Relaxed structures from a DFT study of interstitial H near the interface of amorphous Al2O3 on β-Ga2O3(-201)

They can include metastable forms and reference structures, such as a clean host or a free molecule. Learned potentials proposed many of the starting structures, and made any amorphous part.

A periodic cell (Al48Ga60HO162, net moment 1 μB), relaxed in r2SCAN:
271
Lattice="10.5862 0 0 0.3246 10.5813 0 0 0 25.3893" pbc="T T T"
Al 0.462 9.913 0.023
Ga 5.969 8.645 0.137
Ga 3.669 6.642 0.213
Ga 9.89 2.204 0.329
Ga 7.812 0.139 0.398
Ga 1.682 4.223 0.438
O 3.406 4.805 0.775
O 5.443 6.916 0.763
O 7.599 9.072 1.017
O 0.959 2.665 1.076
O 0.403 5.506 1.059
O 8.396 6.109 1.135
O 4.772 9.94 1.071
O 9.585 0.455 1.162
O 3.869 1.891 1.227
O 8.617 3.341 1.186
O 6.146 4.037 1.186
O 6.647 1.443 1.253
O 2.606 7.682 1.27
O 10.487 8.489 1.296
O 1.849 10.421 1.301
Ga 6.423 5.874 2.033
Ga 2.062 1.588 2.229
Ga 4.314 3.779 2.165
Ga 1.034 7.185 2.245
Ga 8.685 8.031 2.187
Ga 3.196 9.26 2.182
Ga 5.059 0.791 2.45
Ga 7.231 2.88 2.531
Ga 9.348 4.987 2.468
Ga 10.835 10.105 2.628
O 2.728 3.208 3.147
O 7.111 7.349 3.13
O 4.918 5.32 3.155
O 3.312 0.373 3.29
O 7.667 4.612 3.342
O 9.883 6.724 3.251
O 5.476 2.519 3.353
O 2.063 6.018 3.406
O 4.288 8.179 3.4
O 1.489 8.827 3.4
O 9.252 9.443 3.443
O 0.622 1.071 3.476
O 10.486 3.901 3.481
O 6.459 10.238 3.493
O 8.336 1.75 3.565
Ga 3.759 6.504 3.991
Ga 5.984 8.519 4.031
Ga 1.615 4.357 4.065
Ga 7.791 0.092 4.167
Ga 10.007 2.254 4.164
Ga 9.744 6.889 5.139
Ga 3.183 0.518 5.163
Ga 5.366 2.643 5.234
Ga 7.555 4.769 5.215
Ga 1.372 8.957 5.254
O 4.892 0.942 5.711
O 7.08 3.07 5.732
O 9.271 5.197 5.701
O 0.849 7.274 5.73
O 3.065 9.423 5.743
O 4.207 3.849 5.939
O 1.468 4.484 5.925
O 6.398 5.965 5.937
O 3.651 6.61 5.881
O 8.594 8.063 5.944
O 5.854 8.708 5.905
O 7.681 0.263 5.999
O 2.05 1.718 5.958
O 9.865 2.393 5.998
O 10.781 10.173 5.974
Ga 0.498 1.134 6.994
Ga 8.1 2.027 7.025
Ga 2.666 3.254 6.978
Ga 10.281 4.146 6.995
Ga 4.844 5.384 6.953
Ga 1.888 6.237 6.968
Ga 7.045 7.489 6.966
Ga 4.089 8.354 6.959
Ga 9.227 9.59 6.995
Ga 6.249 10.479 6.987
O 9.313 0.778 8.01
O 6.537 1.448 8.006
O 0.912 2.901 7.998
O 8.723 3.576 8.014
O 3.094 5.021 7.989
O 0.34 5.663 8.007
O 5.274 7.122 7.982
O 2.519 7.781 7.968
O 7.456 9.231 7.997
O 4.709 9.89 7.99
O 1.537 0.064 8.22
O 3.717 2.191 8.206
O 5.888 4.319 8.209
O 8.081 6.422 8.213
O 10.265 8.524 8.222
Ga 3.234 0.508 8.771
Ga 5.395 2.647 8.8
Ga 7.569 4.763 8.813
Ga 9.771 6.85 8.803
Ga 1.376 8.963 8.784
Ga 9.196 0.911 9.868
Ga 0.788 3.046 9.859
Ga 2.977 5.153 9.86
Ga 5.171 7.253 9.85
Ga 7.348 9.363 9.861
O 0.306 1.359 10.42
O 2.49 3.469 10.415
O 4.67 5.585 10.442
O 6.862 7.684 10.434
O 9.038 9.809 10.428
O 3.119 0.642 10.633
O 8.037 2.115 10.637
O 10.213 4.242 10.634
O 4.004 8.441 10.621
O 1.252 9.095 10.645
O 6.186 10.575 10.616
O 5.291 2.776 10.664
O 7.467 4.896 10.682
O 1.823 6.342 10.665
O 9.663 6.992 10.671
Ga 1.353 0.281 11.635
Ga 6.481 1.53 11.646
Ga 4.641 9.985 11.623
Ga 3.531 2.412 11.669
Ga 8.666 3.659 11.659
Ga 5.697 4.532 11.715
Ga 0.258 5.766 11.686
Ga 7.889 6.632 11.719
Ga 2.455 7.873 11.662
Ga 10.084 8.737 11.673
O 10.708 10.286 12.646
O 4.735 1.174 12.72
O 1.989 1.807 12.655
O 6.93 3.299 12.742
O 4.13 3.955 12.681
O 6.324 6.067 12.721
O 8.529 8.174 12.68
O 2.879 9.613 12.672
O 7.515 0.455 12.848
O 9.71 2.589 12.846
O 9.117 5.414 12.783
O 0.687 7.536 12.788
O 5.676 8.918 12.842
O 1.295 4.684 12.861
O 3.458 6.85 12.956
Ga 9.217 0.906 13.348
Ga 0.823 3.004 13.392
Ga 7.363 9.356 13.411
Ga 2.966 5.153 13.458
Ga 5.157 7.274 13.468
Al 2.799 9.736 14.437
Al 4.673 1.215 14.517
Al 6.886 3.384 14.534
Al 9.142 5.491 14.602
Al 0.569 7.642 14.596
O 6.3 1.765 15.013
O 4.455 10.159 14.955
O 8.541 3.871 15.096
O 0.192 5.975 15.123
O 1.303 0.245 15.157
O 9.088 0.991 15.191
O 0.744 2.918 15.225
O 5.667 4.532 15.216
O 2.173 8.238 15.159
O 2.883 5.05 15.271
O 8.018 6.677 15.323
O 5.333 7.378 15.319
O 7.265 9.496 15.257
O 3.532 2.311 15.363
O 9.995 8.755 15.395
Al 6.434 6.074 15.92
Al 1.865 1.719 16.011
Al 7.317 0.667 16.106
Al 4.069 3.9 16.096
Al 9.65 2.726 16.213
Al 5.566 9.059 16.166
Al 10.506 10.354 16.169
Al 1.365 5.158 16.442
Al 8.467 8.296 16.418
Al 2.353 8.312 16.96
O 5.661 0.13 17.082
O 0.116 1.374 17.128
O 7.984 2.231 17.103
O 10.485 4.175 17.184
O 8.737 10.192 17.227
O 1.518 6.784 17.345
O 6.756 8.079 17.334
O 3.957 9.057 17.271
O 2.655 4.175 17.44
O 6.929 5.246 17.397
O 1.044 9.45 17.456
O 2.616 1.042 17.557
O 5.102 3.508 17.671
O 9.317 7.191 17.702
Al 4.106 0.153 17.928
Al 6.98 3.407 18.094
Al 1.086 0.422 18.28
Al 8.21 5.947 18.355
Al 3.823 4.119 18.722
Al 0.334 7.426 18.673
Al 7.808 0.564 18.791
Al 10.227 4.107 18.913
O 8.473 4.262 18.987
Al 6.639 8.285 19.101
O 6.633 1.931 19.198
O 10.725 5.746 19.549
O 2.114 7.912 19.622
O 4.381 0.463 19.692
O 4.191 5.568 19.66
O 7.479 6.81 19.716
O 4.935 8.35 19.71
O 7.555 9.649 19.69
O 9.16 0.693 19.869
O 0.479 2.877 19.858
O 10.307 8.583 19.914
O 1.184 0.172 19.951
O 3.521 2.958 20.028
Al 3.619 7.184 20.097
Al 5.229 2.08 20.3
Al 1.953 3.064 20.816
Al 1.236 9.102 20.841
Al 9.063 9.611 20.841
Al 4.406 9.713 20.79
Al 10.539 1.272 20.887
O 5.859 3.762 20.978
Al 5.046 5.332 21.334
Al 0.346 5.82 21.293
Al 8 6.499 21.381
O 1.688 4.655 21.67
O 9.254 5.238 21.821
O 4.103 6.876 21.79
O 2.915 9.426 21.766
O 8.651 8.034 21.914
O 10.612 10.239 21.907
O 5.442 1.543 22.038
O 1.592 1.819 21.951
O 0.918 7.322 21.992
O 6.426 6.253 22.09
O 5.544 9.348 22.081
O 9.512 2.207 22.221
O 8.158 10.548 22.289
Al 6.184 0.083 22.733
Al 5.704 3.208 22.732
O 4.34 4.431 22.803
Al 5.493 7.667 22.819
Al 8.941 3.739 22.881
Al 9.272 0.633 23.199
Al 2.669 4.755 23.166
O 7.244 3.696 23.547
Al 3.107 9.402 23.55
Al 1.756 1.704 23.671
Al 0.986 7.364 23.724
Al 8.638 8.289 23.661
O 6.918 8.008 23.983
O 3.079 0.522 24.098
O 2.127 3.381 24.153
O 2.203 6.124 24.204
O 9.872 7.036 24.223
O 4.284 8.17 24.179
O 0.256 1.012 24.347
O 1.535 8.942 24.255
O 9.818 4.154 24.371
O 9.428 9.713 24.385
O 5.903 0.018 24.482
O 5.225 2.551 24.513
O 8.275 1.617 24.623
H 4.671 3.247 24.911
Al 4.474 0.865 25.215
Al 7.06 2.947 25.288
Al 9.605 5.651 25.277

A periodic cell (Al48Ga60HO162, charge -1), relaxed in r2SCAN:
271
Lattice="10.5862 0 0 0.3246 10.5813 0 0 0 25.3893" pbc="T T T"
Al 0.505 9.978 0.011
Ga 5.931 8.726 0.135
Ga 3.687 6.642 0.195
Ga 9.921 2.268 0.349
Ga 1.664 4.255 0.366
Ga 7.865 0.162 0.46
O 3.38 4.805 0.764
O 5.462 6.913 0.758
O 7.623 9.077 1.012
O 1.041 2.675 1.076
O 6.256 4.011 1.149
O 0.384 5.527 1.066
O 9.628 0.476 1.187
O 8.376 6.141 1.194
O 6.717 1.39 1.336
O 3.956 1.839 1.262
O 2.621 7.64 1.311
O 10.491 8.48 1.327
O 4.798 9.755 1.288
O 1.87 10.404 1.322
O 8.853 3.353 1.464
Ga 6.455 5.877 2.003
Ga 4.353 3.719 2.067
Ga 2.11 1.567 2.227
Ga 1.037 7.153 2.236
Ga 8.686 8.021 2.182
Ga 3.225 9.216 2.209
Ga 5.116 0.699 2.326
Ga 7.28 2.865 2.492
Ga 9.386 4.926 2.494
Ga 10.86 10.085 2.622
O 4.936 5.278 3.106
O 2.791 3.174 3.173
O 7.115 7.354 3.158
O 3.315 0.361 3.311
O 5.52 2.515 3.33
O 9.899 6.693 3.274
O 7.675 4.62 3.375
O 2.069 5.997 3.446
O 1.496 8.805 3.421
O 0.642 1.054 3.491
O 4.263 8.141 3.514
O 9.268 9.434 3.462
O 8.333 1.754 3.65
O 10.532 3.912 3.593
O 6.455 10.243 3.563
Ga 3.785 6.439 3.97
Ga 5.978 8.519 4.018
Ga 1.676 4.317 4.067
Ga 7.802 0.083 4.166
Ga 10.025 2.239 4.152
Ga 3.205 0.508 5.146
Ga 9.765 6.865 5.136
Ga 5.384 2.628 5.17
Ga 7.568 4.748 5.214
Ga 1.394 8.939 5.254
O 4.894 0.955 5.751
O 7.069 3.071 5.781
O 9.269 5.196 5.751
O 0.855 7.268 5.763
O 3.067 9.431 5.789
O 1.505 4.465 5.943
O 3.668 6.571 5.889
O 5.869 8.693 5.92
O 7.697 0.241 6.015
O 2.073 1.696 5.979
O 9.884 2.374 6.009
O 4.237 3.82 5.951
O 6.417 5.944 5.958
O 8.62 8.037 5.963
O 10.803 10.148 5.997
Ga 4.111 8.334 6.945
Ga 0.514 1.119 6.991
Ga 8.114 2.01 7.015
Ga 2.693 3.232 6.977
Ga 10.303 4.124 6.987
Ga 4.862 5.36 6.951
Ga 1.915 6.212 6.958
Ga 7.06 7.474 6.963
Ga 9.241 9.573 6.994
Ga 6.261 10.466 6.977
O 9.327 0.764 8.015
O 6.562 1.421 8.03
O 0.928 2.886 8.005
O 8.745 3.552 8.029
O 3.114 5.001 8
O 0.363 5.64 8.018
O 5.286 7.106 7.987
O 2.541 7.757 7.976
O 7.469 9.213 8.002
O 4.73 9.869 8.005
O 1.546 0.054 8.238
O 3.728 2.18 8.228
O 5.898 4.308 8.229
O 8.09 6.412 8.229
O 10.277 8.511 8.235
Ga 3.249 0.489 8.765
Ga 5.415 2.628 8.792
Ga 7.587 4.745 8.805
Ga 9.789 6.832 8.793
Ga 1.393 8.944 8.775
Ga 5.171 7.25 9.846
Ga 9.196 0.908 9.864
Ga 0.789 3.041 9.856
Ga 2.98 5.147 9.86
Ga 7.348 9.361 9.856
O 0.304 1.358 10.422
O 2.487 3.468 10.419
O 4.668 5.586 10.446
O 6.859 7.684 10.433
O 9.037 9.808 10.427
O 3.123 0.633 10.63
O 8.038 2.11 10.638
O 10.214 4.237 10.633
O 4.005 8.437 10.623
O 1.256 9.086 10.638
O 6.187 10.568 10.618
O 5.295 2.768 10.659
O 7.471 4.889 10.676
O 1.827 6.337 10.666
O 9.668 6.987 10.663
Ga 1.354 0.277 11.628
Ga 6.481 1.525 11.649
Ga 4.641 9.98 11.628
Ga 3.533 2.406 11.662
Ga 8.665 3.655 11.659
Ga 5.699 4.526 11.708
Ga 0.257 5.764 11.685
Ga 7.888 6.63 11.709
Ga 2.454 7.871 11.664
Ga 10.085 8.733 11.665
O 1.987 1.805 12.646
O 10.706 10.284 12.636
O 4.731 1.17 12.716
O 6.928 3.297 12.739
O 4.128 3.952 12.671
O 6.322 6.065 12.709
O 8.527 8.173 12.67
O 2.873 9.609 12.67
O 7.517 0.448 12.843
O 9.711 2.582 12.839
O 9.114 5.416 12.771
O 0.682 7.536 12.787
O 5.68 8.912 12.839
O 1.295 4.68 12.853
O 3.46 6.848 12.952
Ga 9.217 0.901 13.352
Ga 0.822 3 13.392
Ga 7.365 9.351 13.42
Ga 2.965 5.15 13.452
Ga 5.159 7.27 13.47
Al 2.782 9.741 14.439
Al 4.66 1.214 14.52
Al 6.879 3.387 14.536
Al 9.127 5.503 14.593
Al 0.553 7.649 14.603
O 4.441 10.156 14.938
O 6.287 1.766 14.997
O 1.288 0.258 15.147
O 8.538 3.882 15.07
O 10.763 5.978 15.108
O 9.079 0.992 15.188
O 0.734 2.927 15.222
O 5.663 4.541 15.208
O 2.155 8.246 15.161
O 2.874 5.054 15.26
O 8.001 6.688 15.306
O 5.325 7.379 15.317
O 7.257 9.498 15.26
O 3.518 2.314 15.355
O 9.976 8.767 15.397
Al 6.429 6.079 15.929
Al 1.848 1.724 16.016
Al 7.292 0.689 16.125
Al 4.056 3.905 16.096
Al 9.63 2.742 16.21
Al 5.549 9.062 16.169
Al 10.488 10.366 16.179
Al 1.347 5.16 16.44
Al 8.443 8.307 16.425
Al 2.327 8.317 16.971
O 5.624 0.142 17.053
O 0.097 1.386 17.126
O 7.959 2.274 17.056
O 10.464 4.18 17.18
O 8.711 10.219 17.242
O 1.481 6.789 17.321
O 6.734 8.096 17.342
O 3.935 9.057 17.256
O 2.639 4.177 17.423
O 6.936 5.262 17.401
O 1.024 9.469 17.457
O 2.591 1.041 17.55
O 5.089 3.529 17.651
O 9.29 7.211 17.69
Al 4.08 0.147 17.923
Al 6.964 3.412 18.094
Al 1.061 0.443 18.299
Al 8.221 5.945 18.38
Al 3.807 4.125 18.717
Al 0.307 7.443 18.672
Al 7.789 0.544 18.839
Al 10.207 4.095 18.916
O 8.453 4.242 18.986
Al 6.62 8.274 19.122
O 6.608 1.915 19.163
O 10.642 5.766 19.513
O 4.168 5.578 19.638
O 2.067 7.885 19.588
O 4.357 0.438 19.668
O 7.484 6.812 19.731
O 4.91 8.339 19.704
O 7.534 9.641 19.716
O 9.137 0.707 19.909
O 0.47 2.873 19.852
O 10.275 8.599 19.917
O 1.16 0.176 19.966
O 3.489 2.931 19.972
Al 3.582 7.184 20.11
Al 5.196 2.065 20.282
Al 1.953 3.086 20.816
Al 1.21 9.097 20.845
Al 4.406 9.707 20.799
Al 10.543 1.289 20.934
O 5.797 3.738 20.945
Al 9.039 9.624 20.893
Al 5 5.306 21.334
Al 0.321 5.849 21.254
Al 7.981 6.509 21.414
O 1.713 4.745 21.52
O 2.895 9.339 21.71
O 9.257 5.259 21.822
O 4.072 6.853 21.789
O 8.628 8.053 21.936
O 10.584 10.25 21.928
O 5.384 1.49 21.98
O 1.607 1.867 21.981
O 0.869 7.341 21.992
O 6.393 6.243 22.081
O 5.534 9.319 22.084
O 9.505 2.227 22.24
O 8.115 10.562 22.374
Al 5.623 3.17 22.736
O 4.223 4.384 22.741
Al 6.114 0.08 22.808
Al 5.482 7.646 22.837
Al 8.913 3.765 22.885
Al 2.58 4.851 23.104
Al 9.268 0.675 23.238
O 7.215 3.749 23.414
Al 3.074 9.294 23.512
Al 1.838 1.825 23.743
Al 0.928 7.373 23.734
Al 8.607 8.342 23.687
O 3.024 0.343 23.994
O 1.561 3.712 23.973
O 6.901 8.022 23.994
O 2.225 6.229 24.181
O 9.822 7.056 24.243
O 4.263 8.093 24.178
O 1.491 8.932 24.255
O 0.274 1.068 24.369
O 5.402 2.491 24.383
O 9.433 9.757 24.416
O 9.586 4.168 24.473
O 6.038 10.554 24.544
H 3.126 2.436 24.581
O 8.278 1.688 24.693
Al 4.287 1.232 24.926
Al 6.922 2.953 25.106
Al 9.546 5.687 25.316

A periodic cell (Al48Ga60HO162, charge +1), relaxed in r2SCAN:
271
Lattice="10.5862 0 0 0.3246 10.5813 0 0 0 25.3893" pbc="T T T"
Al 0.458 9.926 0.019
Ga 6.009 8.638 0.108
Ga 3.683 6.656 0.226
Ga 9.851 2.27 0.328
Ga 7.836 0.13 0.412
H 3.655 2.715 0.392
Ga 1.65 4.286 0.427
O 5.448 6.947 0.817
O 3.382 4.831 0.858
O 3.694 1.947 0.996
O 0.935 2.72 1.092
O 0.369 5.537 1.08
O 7.601 9.076 1.055
O 4.786 10.024 1.094
O 9.588 0.473 1.178
O 6.154 4.025 1.199
O 8.367 6.136 1.173
O 6.607 1.417 1.282
O 2.622 7.704 1.289
O 10.492 8.502 1.315
O 1.846 10.45 1.309
O 8.77 3.399 1.396
Ga 6.495 5.914 2.042
Ga 1.995 1.635 2.23
Ga 8.704 8.039 2.205
Ga 3.205 9.307 2.161
Ga 4.351 3.926 2.273
Ga 1.04 7.206 2.253
Ga 5.152 0.747 2.459
Ga 7.258 2.914 2.493
Ga 9.378 4.957 2.488
Ga 10.84 10.12 2.625
O 2.759 3.238 3.142
O 3.349 0.482 3.23
O 4.969 5.415 3.215
O 7.143 7.374 3.179
O 5.449 2.541 3.317
O 9.898 6.729 3.263
O 7.657 4.65 3.366
O 2.089 6.043 3.413
O 4.304 8.252 3.406
O 1.509 8.86 3.405
O 0.617 1.092 3.491
O 9.279 9.452 3.467
O 6.5 10.238 3.542
O 8.32 1.769 3.589
O 10.527 3.933 3.557
Ga 3.757 6.59 3.997
Ga 1.652 4.384 4.085
Ga 6.008 8.527 4.055
Ga 7.832 0.103 4.192
Ga 9.996 2.283 4.165
Ga 3.192 0.562 5.128
Ga 9.749 6.911 5.146
Ga 5.375 2.664 5.219
Ga 7.555 4.796 5.227
Ga 1.379 8.988 5.259
O 4.902 0.964 5.687
O 7.08 3.092 5.727
O 9.271 5.223 5.713
O 0.859 7.299 5.721
O 3.081 9.466 5.713
O 2.058 1.751 5.938
O 4.216 3.876 5.921
O 1.492 4.515 5.934
O 6.404 5.993 5.948
O 3.66 6.651 5.878
O 8.6 8.086 5.948
O 5.86 8.727 5.915
O 7.69 0.281 6.014
O 9.866 2.411 6
O 10.784 10.197 5.974
Ga 0.505 1.16 6.991
Ga 8.105 2.048 7.028
Ga 2.677 3.28 6.978
Ga 10.285 4.168 6.996
Ga 4.85 5.411 6.956
Ga 1.893 6.265 6.97
Ga 7.052 7.512 6.984
Ga 4.094 8.389 6.954
Ga 9.233 9.611 7.01
Ga 6.253 10.504 6.986
O 2.519 7.819 7.944
O 9.319 0.798 8.01
O 6.536 1.473 7.993
O 0.92 2.922 7.989
O 8.724 3.598 8.004
O 3.107 5.049 7.982
O 0.346 5.686 7.997
O 5.274 7.147 7.981
O 7.458 9.25 7.999
O 4.71 9.922 7.974
O 1.548 0.084 8.199
O 3.729 2.209 8.185
O 5.897 4.335 8.196
O 8.092 6.437 8.209
O 10.277 8.536 8.211
Ga 3.238 0.533 8.768
Ga 5.4 2.669 8.799
Ga 7.573 4.781 8.814
Ga 9.779 6.867 8.805
Ga 1.381 8.989 8.784
Ga 9.2 0.922 9.874
Ga 0.792 3.056 9.859
Ga 2.984 5.164 9.863
Ga 5.174 7.266 9.855
Ga 7.351 9.375 9.869
O 0.317 1.364 10.399
O 2.5 3.475 10.39
O 4.68 5.592 10.425
O 6.87 7.69 10.418
O 9.048 9.814 10.41
O 5.86 0.008 10.599
O 3.122 0.654 10.621
O 8.036 2.128 10.621
O 10.214 4.254 10.616
O 1.825 6.356 10.646
O 4.002 8.457 10.605
O 1.257 9.106 10.634
O 5.294 2.785 10.653
O 7.471 4.904 10.672
O 9.669 7.002 10.662
Ga 1.355 0.292 11.634
Ga 6.483 1.54 11.645
Ga 4.642 9.996 11.622
Ga 3.533 2.422 11.665
Ga 8.669 3.668 11.657
Ga 5.699 4.539 11.714
Ga 0.262 5.775 11.682
Ga 7.891 6.64 11.717
Ga 2.457 7.883 11.658
Ga 10.086 8.746 11.672
O 1.987 1.821 12.636
O 10.708 10.297 12.628
O 4.733 1.178 12.707
O 6.93 3.302 12.731
O 4.128 3.967 12.663
O 6.325 6.076 12.704
O 8.529 8.183 12.665
O 2.879 9.62 12.662
O 7.523 0.454 12.826
O 9.717 2.588 12.824
O 1.303 4.686 12.84
O 9.12 5.418 12.767
O 0.688 7.54 12.777
O 5.684 8.919 12.82
O 3.464 6.853 12.936
Ga 9.218 0.911 13.349
Ga 0.823 3.012 13.393
Ga 7.366 9.361 13.412
Ga 2.968 5.161 13.458
Ga 5.159 7.281 13.462
Al 2.795 9.732 14.435
Al 4.67 1.208 14.512
Al 6.886 3.377 14.531
Al 9.14 5.489 14.594
Al 0.566 7.636 14.594
O 4.455 10.149 14.937
O 6.299 1.754 14.993
O 1.299 0.247 15.142
O 8.546 3.866 15.07
O 0.192 5.967 15.107
O 9.089 0.981 15.185
O 0.742 2.922 15.22
O 5.665 4.527 15.203
O 2.17 8.231 15.15
O 3.528 2.306 15.347
O 2.882 5.048 15.265
O 8.015 6.673 15.311
O 5.334 7.372 15.306
O 7.267 9.489 15.251
O 9.992 8.749 15.393
Al 6.433 6.068 15.916
Al 1.861 1.718 16.006
Al 7.31 0.667 16.108
Al 4.067 3.892 16.089
Al 9.64 2.725 16.209
Al 5.566 9.048 16.159
Al 10.507 10.349 16.167
Al 1.357 5.143 16.437
Al 8.467 8.284 16.419
Al 2.346 8.298 16.955
O 5.652 0.12 17.061
O 0.113 1.37 17.123
O 7.973 2.242 17.066
O 10.471 4.168 17.184
O 8.726 10.189 17.231
O 1.51 6.769 17.34
O 6.751 8.063 17.328
O 3.954 9.039 17.258
O 2.643 4.151 17.424
O 6.93 5.23 17.384
O 1.048 9.448 17.447
O 2.614 1.033 17.545
O 5.093 3.496 17.66
O 9.316 7.173 17.7
Al 4.098 0.132 17.909
Al 6.971 3.386 18.082
Al 1.087 0.417 18.275
Al 8.212 5.921 18.349
Al 3.804 4.082 18.716
Al 0.331 7.39 18.682
Al 7.788 0.517 18.806
Al 10.211 4.079 18.914
O 8.458 4.235 18.988
Al 6.625 8.242 19.1
O 6.621 1.893 19.169
O 10.708 5.715 19.561
O 2.101 7.872 19.629
O 4.37 0.409 19.667
O 4.168 5.518 19.674
O 7.481 6.779 19.711
O 4.922 8.292 19.713
O 7.537 9.607 19.702
O 1.166 0.156 19.948
O 9.133 0.659 19.892
O 0.455 2.847 19.864
O 10.304 8.556 19.918
O 3.489 2.905 20.002
Al 3.602 7.134 20.117
Al 5.213 2.03 20.278
Al 1.938 3.032 20.814
Al 1.234 9.085 20.826
Al 9.057 9.572 20.843
Al 4.41 9.669 20.78
Al 10.52 1.25 20.889
O 5.813 3.676 20.992
Al 5.027 5.255 21.342
Al 0.326 5.778 21.307
Al 7.987 6.46 21.378
O 1.662 4.612 21.688
O 2.909 9.379 21.75
O 9.235 5.202 21.846
O 4.077 6.816 21.814
O 8.645 7.997 21.912
O 10.61 10.213 21.918
O 5.401 1.433 21.984
O 1.57 1.796 21.959
O 0.906 7.27 22.019
O 6.409 6.2 22.066
O 5.533 9.268 22.084
O 9.484 2.181 22.248
O 8.157 10.503 22.312
Al 6.173 0.016 22.708
Al 5.607 3.092 22.768
O 4.299 4.374 22.794
Al 5.484 7.592 22.816
Al 8.878 3.709 22.901
Al 9.273 0.608 23.198
Al 2.652 4.714 23.175
O 7.178 3.681 23.523
Al 3.087 9.342 23.528
Al 1.747 1.67 23.672
Al 0.962 7.324 23.745
Al 8.627 8.268 23.653
O 6.926 7.902 23.992
O 3.063 0.455 24.064
O 2.115 3.35 24.192
O 9.848 7.017 24.249
O 4.265 8.11 24.199
O 2.163 6.061 24.26
O 1.519 8.907 24.27
O 0.239 1.004 24.363
O 5.257 2.353 24.43
O 9.754 4.119 24.421
O 9.407 9.706 24.407
O 6.243 10.425 24.473
O 8.234 1.657 24.7
Al 4.519 0.82 25.087
Al 6.797 2.87 25.17
Al 9.548 5.64 25.301
